Relaxed structures: amorphous Si60B40 oxynitride with 50% N

A learned potential made each cell by melting and quenching, and DFT then relaxed it at 0 K.

A cell of the glass, with its volume free (B16N30O29Si25), relaxed in r2SCAN+rVV10:
100
Lattice="10.4223 0 0 0 10.4223 0 0 0 10.4223" pbc="T T T"
O 1.744 1.751 0.111
B 6.091 9.398 0.101
N 10.229 0.409 0.528
B 0.458 1.714 0.487
Si 6.305 4.667 0.466
N 4.693 5.366 0.484
N 6.338 0.289 0.728
Si 1.138 6.012 0.792
N 5.805 8.188 0.815
O 10.181 2.829 0.911
O 1.156 7.613 0.944
N 3.807 2.959 1.498
N 10.046 5.417 1.493
O 2.244 5.151 1.579
Si 3.752 4.698 1.718
O 6.796 4.637 2.042
B 6.44 7.984 2.082
Si 10.092 3.838 2.191
Si 7.135 0.108 2.31
Si 10.117 0.209 2.261
Si 1.209 8.218 2.495
N 7.467 8.865 2.497
O 8.605 0.843 2.576
B 9.994 6.316 2.629
N 2.534 9.136 2.64
B 2.456 0.073 2.732
B 4.162 2.128 2.699
N 1.177 0.935 2.814
N 10.133 9.053 2.777
O 6.066 6.979 2.894
N 3.745 0.784 2.958
O 0.981 3.592 3.127
O 4.405 5.1 3.137
Si 6.008 5.425 3.236
N 0.862 6.739 3.306
O 8.979 3.554 3.368
Si 8.752 8.428 3.546
N 6.109 0.479 3.619
N 9.011 6.709 3.646
B 4.682 0.068 3.821
Si 1.195 2.206 3.935
N 5.035 2.68 3.894
B 6.215 1.825 4.128
B 10.347 6.589 4.357
O 7.358 2.19 4.781
O 2.558 2.434 4.754
Si 8.868 2.763 4.805
O 6.558 5.256 4.752
N 4.331 9.637 4.978
N 10.39 1.886 5.121
N 8.527 9.096 5.104
Si 3.98 3.071 5.183
B 4.912 8.284 5.304
O 3.984 7.24 5.433
O 0.156 6.048 5.548
O 3.556 4.588 5.581
N 6.268 7.925 5.641
B 7.304 8.898 5.882
Si 6.694 6.264 6.036
O 1.938 8.762 6.129
O 8.809 3.627 6.191
Si 3.974 5.913 6.343
Si 3.163 9.848 6.277
B 8.945 9.686 6.384
Si 0.585 1.148 6.622
O 4.45 2.431 6.631
O 8.141 6.17 6.775
Si 9.769 6.124 6.937
N 10.257 10.068 6.885
N 2.33 0.877 6.951
O 5.455 5.771 7.019
N 7.659 9.627 7.069
Si 0.812 8.755 7.325
O 2.737 6.039 7.501
O 10.191 7.545 7.535
O 4.157 9.445 7.51
Si 9.546 3.454 7.624
Si 3.428 2.006 7.838
O 0.025 2.131 7.809
N 0.14 4.806 7.769
Si 1.747 4.784 8.389
B 4.819 8.829 8.515
B 7.397 9.587 8.483
O 1.787 8.543 8.635
O 6.987 1.591 8.658
N 2.67 3.375 8.717
O 8.427 3.572 8.771
Si 2.634 7.195 8.908
N 4.277 7.593 9.131
N 6.043 9.377 9.053
B 7.381 2.823 9.161
N 4.243 1.549 9.365
N 8.488 9.624 9.382
N 1.742 5.933 9.626
Si 5.896 1.48 9.937
O 6.786 5.975 9.968
B 9.36 10.208 10.096
Si 3.145 2.493 10.316
N 6.508 3.117 10.269
Si 5.354 6.831 10.275

A cell of the glass, with its volume free (B17N29O30Si24), relaxed in r2SCAN+rVV10:
100
Lattice="10.9125 0 0 0 10.9125 0 0 0 10.9125" pbc="T T T"
N 10.307 9.053 0.035
Si 0.806 4.155 0.108
B 1.341 6.76 0.129
O 1.906 8.028 0.184
O 5.341 10.342 0.196
O 1.616 2.728 0.278
Si 9.431 10.538 0.295
N 7.714 10.886 0.278
N 1.917 5.478 0.431
B 10.068 7.712 0.408
N 1.441 10.878 0.58
N 4.648 5.977 0.651
B 4.904 0.555 0.881
Si 7.398 1.563 0.92
N 5.761 1.747 1.083
B 5.945 6.407 1.051
N 10.43 4.275 1.227
N 8.43 2.7 1.256
Si 3.313 5.278 1.422
O 3.739 3.709 1.556
B 9.02 3.864 1.648
N 9.336 7.261 1.606
N 3.771 0.894 1.73
O 9.779 0.109 1.842
Si 2.205 0.41 2.093
Si 4.497 2.412 2.119
Si 10.164 5.639 2.14
O 6.434 6.876 2.226
N 8.595 5.031 2.601
O 1.494 1.748 2.711
Si 7.968 6.639 2.656
O 2.932 5.872 2.866
B 10.4 10.704 3.04
N 0.231 6.518 3.178
Si 10.086 7.917 3.161
O 2.244 10.238 3.238
N 10.894 9.361 3.317
O 4.859 2.722 3.668
B 1.48 9.186 3.698
B 0.629 1.928 3.754
Si 1.841 6.578 3.893
N 8.468 7.805 3.868
N 10.639 0.824 4.078
N 2.042 8.122 4.308
O 0.709 3.134 4.42
B 4.501 3.156 4.931
O 3.187 3.207 5.312
N 1.922 5.608 5.302
Si 1.711 3.914 5.449
N 8.599 10.268 5.386
Si 8.329 8.533 5.471
Si 9.795 0.595 5.566
O 9.144 2.062 5.86
N 5.585 3.359 5.897
O 7.192 5.458 6.198
B 7.35 10.399 6.173
B 6.78 4.138 6.324
O 9.145 7.374 6.278
O 6.667 0.643 6.395
N 7.006 9.039 6.58
Si 2.257 6.444 6.778
Si 6.261 2.118 6.924
O 2.867 7.957 6.909
O 10.536 0.226 7.02
N 0.93 3.798 6.974
B 8.764 2.58 7.079
Si 8.343 6.23 7.124
N 7.514 3.237 7.188
O 3.133 0.841 7.383
N 3.472 5.611 7.643
O 0.856 6.469 7.647
B 3.964 8.331 7.612
O 9.438 5.187 7.654
Si 0.106 5.054 7.912
N 5.11 7.516 7.947
Si 6.621 8.324 8.132
O 9.398 2.232 8.231
B 4.701 6.188 8.158
O 4.045 9.557 8.188
O 5.47 1.848 8.315
O 7.652 7.07 8.324
Si 1.455 3.152 8.444
Si 10.435 1.009 8.461
Si 3.889 1.801 8.538
B 3.827 4.55 8.529
Si 2.883 10.591 8.561
N 3.161 3.305 8.686
N 1.02 1.582 8.948
N 5.095 5.099 9.088
O 1.567 9.751 9.089
N 0.503 4.263 9.359
O 6.783 9.347 9.428
O 9.904 0.297 9.809
N 3.378 0.801 9.827
Si 1.843 1.301 10.448
B 5.436 5.615 10.359
B 6.59 10.162 10.533
Si 1.104 9.409 10.642
O 6.686 6.147 10.796
O 10.877 6.728 10.768

A cell of the glass, with its volume free (B16N30O29Si25), relaxed in r2SCAN+rVV10:
100
Lattice="10.4877 0 0 0 10.4877 0 0 0 10.4877" pbc="T T T"
B 6.1 0.863 0.109
Si 8.659 1.217 0.066
N 9.679 10.338 0.392
O 0.268 5.841 0.546
Si 0.509 2.892 0.563
N 6.525 3.655 0.606
B 9.127 9.084 0.619
O 3.54 8.882 0.745
O 8.673 8.001 0.954
N 1.417 1.515 1.119
Si 2.148 8.264 1.315
O 6.159 0.306 1.374
N 3.587 3.307 1.42
Si 0.417 0.215 1.61
O 8.311 1.751 1.579
Si 5.187 3.933 1.81
B 0.645 6.179 1.813
O 10.474 3.526 1.946
Si 7.387 3.003 1.96
N 2.048 6.668 2.044
Si 2.708 2.021 2.223
N 1.265 9.345 2.217
O 3.793 0.848 2.532
O 5.861 5.296 2.585
Si 5.402 1.029 2.694
N 5.899 2.643 2.765
N 8.104 4.251 2.885
N 10.185 6.01 2.892
B 7.202 5.393 2.987
O 10.072 0.306 3.052
Si 9.799 4.365 3.137
B 2.74 6.12 3.145
B 9.236 6.985 3.344
N 7.801 6.645 3.497
O 1.953 2.309 3.622
Si 0.258 9.39 3.597
O 9.649 8.225 3.781
N 3.325 5.392 4.035
O 3.224 8.326 4.035
O 5.815 0.472 4.157
B 7.159 7.641 4.219
O 0.028 3.86 4.526
Si 1.079 2.658 4.941
N 6.739 8.591 4.947
B 2.603 9.253 4.914
O 8.11 1.618 5.001
N 1.246 9.628 4.962
B 4.169 5.49 5.188
B 3.976 8.063 5.205
Si 6.613 1.045 5.432
N 10.475 1.513 5.643
N 4.505 6.841 5.666
O 4.714 4.382 5.876
B 9.067 1.722 5.981
N 3.601 9.3 5.963
O 2.271 2.793 6.085
Si 0.562 0.033 6.261
B 6.572 9.014 6.283
O 7.161 4.82 6.586
N 6.052 2.126 6.675
O 9.726 9.619 6.676
N 6.892 10.357 6.686
Si 5.888 3.81 6.87
O 8.786 6.877 6.992
B 5.129 7.017 6.953
N 6.064 8.067 7.265
N 1.832 0.4 7.391
N 8.703 1.882 7.421
Si 3.148 9.76 7.546
Si 2.067 2.149 7.594
Si 9.382 8.295 7.559
Si 8.067 5.566 7.724
Si 7.129 1.18 7.816
O 4.706 6.116 7.907
O 0.714 2.925 7.972
O 0.355 7.916 8.064
O 9.195 4.52 8.241
Si 9.654 2.961 8.37
N 2.988 8.347 8.525
O 6.101 3.651 8.568
O 8.275 8.741 8.703
N 4.234 10.406 8.746
Si 6.867 7.903 8.789
N 3.271 2.381 8.868
N 7.11 6.204 9.01
Si 1.578 7.616 9.016
O 1.785 6.016 9.145
B 4.131 1.265 9.228
Si 5.377 6.173 9.393
N 7.207 0.923 9.614
Si 4.143 8.9 9.706
B 5.89 3.934 9.885
N 5.506 7.875 9.878
N 9.681 2.465 10.008
B 1.181 5.315 10.139
Si 3.268 3.641 10.197
N 4.628 4.813 10.162
O 4.933 1.517 10.306
N 1.591 3.98 10.304
O 1.205 8.18 10.476

A cell of the glass, with its volume free (B17N29O30Si24), relaxed in r2SCAN+rVV10:
100
Lattice="10.84 0 0 0 10.84 0 0 0 10.84" pbc="T T T"
N 3.552 4.42 0.074
Si 1.62 9.284 0.122
N 5.293 5.929 0.159
O 5.452 1.691 0.348
N 7.441 7.916 0.303
O 10.074 7.449 0.415
O 2.192 7.827 0.423
N 1.356 2.628 0.498
O 8.704 3.291 0.481
O 2.606 10.508 0.517
Si 6.845 6.344 0.618
N 6.61 10.404 0.58
Si 9.803 10.462 0.738
N 10.264 1.203 0.804
B 4.063 5.565 0.859
B 5.569 0.509 1.003
O 1.248 5.322 0.962
O 0.349 9.555 1.144
Si 7.378 9.16 1.481
Si 1.89 6.685 1.573
Si 9.376 2.399 1.679
B 1.167 2.378 1.935
O 3.444 6.21 1.906
Si 10.149 8.192 1.918
N 8.982 9.568 1.882
O 4.644 0.296 2.002
Si 3.002 0.185 2.063
O 7.016 6.018 2.206
O 2.091 1.529 2.514
N 10.794 3.096 2.473
N 0.72 7.32 2.633
N 8.213 1.687 2.663
O 6.79 8.529 2.873
N 9.292 7.212 3.114
N 2.662 9.867 3.223
Si 7.581 7.14 3.268
B 10.582 6.606 3.432
O 8.779 4.254 3.712
B 7.57 1.516 3.757
Si 10.397 3.931 3.888
N 0.013 5.539 4.415
B 2.828 9.873 4.486
O 6.48 4.094 4.709
Si 7.833 4.959 4.849
N 7.201 6.594 4.812
N 10.156 9.617 4.866
N 6.979 1.43 5.025
O 0.002 2.831 4.995
B 9.857 8.5 5.462
Si 6.284 2.889 5.744
N 3.074 10.039 5.852
N 1.012 0.868 6.027
Si 10.246 5.846 6.017
B 8.033 1.63 6.108
B 0.674 2.312 6.061
Si 10.411 10.755 6.058
O 9.204 1.01 6.212
Si 6.26 7.121 6.189
N 8.853 4.809 6.285
O 5.13 5.955 6.302
N 9.587 7.42 6.252
O 4.831 3.221 6.367
O 2.734 4.769 6.41
B 2.31 0.383 6.467
N 5.511 8.676 6.508
B 4.345 9.65 6.499
N 7.578 2.777 6.871
B 1.472 4.564 6.874
Si 4.274 4.7 6.858
O 0.645 5.661 7.038
N 0.908 3.245 7.14
B 8.557 3.808 7.285
O 2.931 1.093 7.443
O 7.39 7.081 7.405
B 8.71 7.432 7.49
O 10.338 9.993 7.497
N 4.801 10.47 7.603
B 5.901 9.534 7.691
B 4.172 0.849 7.976
O 4.368 4.866 8.444
Si 0.064 3.321 8.629
N 9.204 3.768 8.604
O 6.887 9.475 8.613
N 9.347 7.759 8.737
O 4.695 1.809 8.771
Si 10.196 9.285 8.911
O 7.239 1.1 9.308
O 0.119 1.858 9.357
O 1.049 4.362 9.424
O 0.895 9.343 9.512
Si 5.993 2.046 9.705
N 6.431 3.67 9.709
Si 7.454 10.421 9.848
Si 4.977 4.639 9.911
Si 8.144 4.054 9.993
N 9.146 10.1 10.016
Si 8.796 7.217 10.29
N 8.044 5.691 10.372
B 0.345 1.86 10.706
Si 1.859 4.173 10.826

A cell of the glass, with its volume free (B16N30O29Si25), relaxed in r2SCAN+rVV10:
100
Lattice="10.8533 0 0 0 10.8533 0 0 0 10.8533" pbc="T T T"
N 1.009 1.149 0.157
O 7.788 1.764 0.195
O 9.681 4.689 0.159
O 7.074 7.13 0.343
N 1.006 3.848 0.358
Si 8.683 5.995 0.373
N 3.782 10.812 0.386
Si 9.439 8.722 0.52
N 5.652 8.87 0.547
B 6.482 1.54 0.671
Si 2.669 3.924 0.812
O 9.709 7.168 0.893
B 6.961 8.44 0.922
Si 2.55 0.964 1.01
B 10.56 4.118 1.002
O 10.55 9.723 1.072
O 8.042 9.136 1.317
N 3.296 2.419 1.404
Si 4.947 10.159 1.428
Si 0.281 0.283 1.52
N 6.042 0.676 1.78
O 8.074 5.407 1.831
O 10.2 3.636 2.232
N 1.799 0.161 2.309
N 3.114 4.677 2.327
O 10.063 1.053 2.458
N 4.113 9.562 2.788
O 7.847 2.342 2.952
Si 9.475 2.446 3.043
Si 3.601 3.045 3.005
B 2.338 5.468 3.106
Si 6.424 1.558 3.224
O 6.097 8.18 3.18
Si 8.007 5.749 3.401
Si 2.538 10.029 3.462
N 5.276 2.85 3.561
B 4.875 8.673 3.588
O 8.239 7.328 3.665
O 6.497 5.326 3.843
N 1.586 6.216 3.846
B 1.513 7.554 3.915
B 7.245 8.192 3.952
N 1.497 8.843 3.952
N 2.448 2.688 4.115
O 6.509 0.605 4.548
O 8.975 5.042 4.527
Si 6.024 3.998 4.616
N 9.901 2.655 4.733
O 4.426 8.393 4.845
N 3.086 -0.001 4.97
O 7.384 9.052 4.979
O 9.479 0.366 5.319
B 10.32 1.425 5.282
Si 2.519 1.585 5.282
O 7.282 3.338 5.442
Si 8.882 3.794 5.59
Si 6.782 10.359 5.704
N 4.969 4.595 5.843
Si 3.901 9.581 5.841
O 0.732 1.216 5.965
N 5.36 10.099 6.628
B 9.238 10.626 6.553
N 3.118 2.418 6.725
Si 3.857 3.886 6.845
O 2.922 8.795 6.849
O 7.916 10.568 6.889
B 0.688 0.261 7.095
B 5.51 5.18 7.113
N 9.147 3.986 7.319
O 6.786 5.51 7.324
N 10.379 10.343 7.379
O 9.615 7.661 7.7
N 1.908 0.253 7.835
N 4.436 4.894 8.106
Si 2.578 1.765 8.218
Si 2.34 9.441 8.227
Si 5.612 9.524 8.227
Si 7.99 4.973 8.296
Si 10.471 8.911 8.469
B 9.093 3.148 8.591
N 6.077 8.037 8.633
O 1.523 2.825 8.778
B 8.96 7.466 8.925
O 3.886 9.788 8.862
N 1.159 8.656 8.985
N 7.771 3.481 9.171
O 5.976 10.808 9.238
N 3.871 1.76 9.297
O 10.005 2.442 9.322
N 8.472 6.181 9.397
B 4.259 5.18 9.555
Si 4.459 0.249 9.748
N 9.241 8.709 9.691
Si 0.597 2.559 10.09
B 7.163 2.713 10.197
B 4.436 2.806 10.172
O 4.668 6.33 10.176
Si 5.726 7.575 10.172
N 3.729 4.106 10.329
N 5.775 2.52 10.672

A cell of the glass, with its volume free (B17N29O30Si24), relaxed in r2SCAN+rVV10:
100
Lattice="10.4021 0 0 0 10.4021 0 0 0 10.4021" pbc="T T T"
O 1.146 4.258 0.021
N 5.487 5.355 0.243
O 1.287 9.993 0.165
N 5.012 1.212 0.434
B 6.402 1.461 0.415
Si 4.096 6.33 0.566
O 7.425 9.415 0.676
N 7.561 5.621 0.977
Si 2.164 3.92 1.238
O 2.799 2.423 1.302
B 6.34 5.067 1.425
Si 8.674 6.804 1.39
N 3.171 5.273 1.534
N 4.359 7.76 1.467
N 7.061 2.082 1.682
O 9.218 3.662 1.733
B 3.921 8.944 1.702
Si 3.933 1.378 1.795
Si 1.52 9.884 1.777
B 8.591 2.521 1.953
N 3.267 10.158 1.989
B 7.344 9.092 2.062
N 10.01 6.329 2.298
O 0.857 8.541 2.29
O 0.819 0.807 2.406
B 6.005 2.9 2.425
O 6.147 4.243 2.498
N 7.826 7.853 2.515
B 7.59 0.915 2.647
N 1.348 4.109 2.707
Si 10.187 4.67 2.67
N 8.918 1.379 2.754
N 4.882 2.226 2.968
N 6.945 10.125 3.079
B 10.154 0.738 3.228
Si 2.497 5.32 3.155
B 0.431 7.417 3.167
N 1.702 6.718 3.717
O 2.687 2.06 4.231
O 9.705 4.431 4.167
Si 8.231 7.502 4.211
Si 4.05 2.96 4.297
N 3.636 4.639 4.303
O 10.196 0.048 4.378
N 9.876 7.973 4.356
B 2.614 7.461 4.468
O 7.733 5.98 4.614
Si 6.581 9.873 4.812
O 7.596 3.212 4.941
N 3.946 6.988 4.912
O 2.501 8.773 4.946
B 9.931 9.27 5.034
O 4.989 9.667 4.969
Si 8.448 4.619 5.098
B 4.294 5.631 5.159
B 1.95 2.178 5.377
O 0.698 2.712 5.391
N 7.345 8.433 5.421
O 4.967 2.747 5.618
Si 4.016 8.54 5.615
O 6.998 0.789 5.682
O 5.14 5.269 6.205
Si 7.549 2.204 6.269
N 9.497 9.491 6.431
O 2.621 1.877 6.519
Si 10.246 3.157 6.715
N 9.114 4.508 6.68
Si 5.196 3.777 6.871
N 9.115 1.845 6.974
Si 8.2 8.51 6.972
N 4.119 8.454 7.281
Si 9.753 0.34 7.525
N 6.762 3.317 7.459
N 9.199 7.32 7.816
Si 2.596 2.697 7.915
O 3.937 3.636 7.907
B 0.176 7.609 7.921
O 0.897 0.439 7.961
O 5.008 0.443 8.047
N 1.002 3.396 7.959
Si 8.034 4.384 8.053
N 1.423 7.784 8.139
B 4.441 9.561 8.098
O 7.203 9.065 8.234
Si 3.01 7.984 8.616
N 7.474 5.842 8.842
B 8.571 6.802 9.029
O 9.204 10.227 9.006
N 2.743 1.625 9.228
O 9.046 3.819 9.233
N 3.701 9.416 9.365
Si 4.119 0.666 9.45
Si 1.251 0.799 9.513
Si 0.186 3.392 9.468
O 3.459 6.701 9.507
Si 7.716 9.97 9.554
O 7.169 1.105 9.755
O 0.172 1.889 10.082
B 6.81 5.676 10.127
O 8.998 7.322 10.235
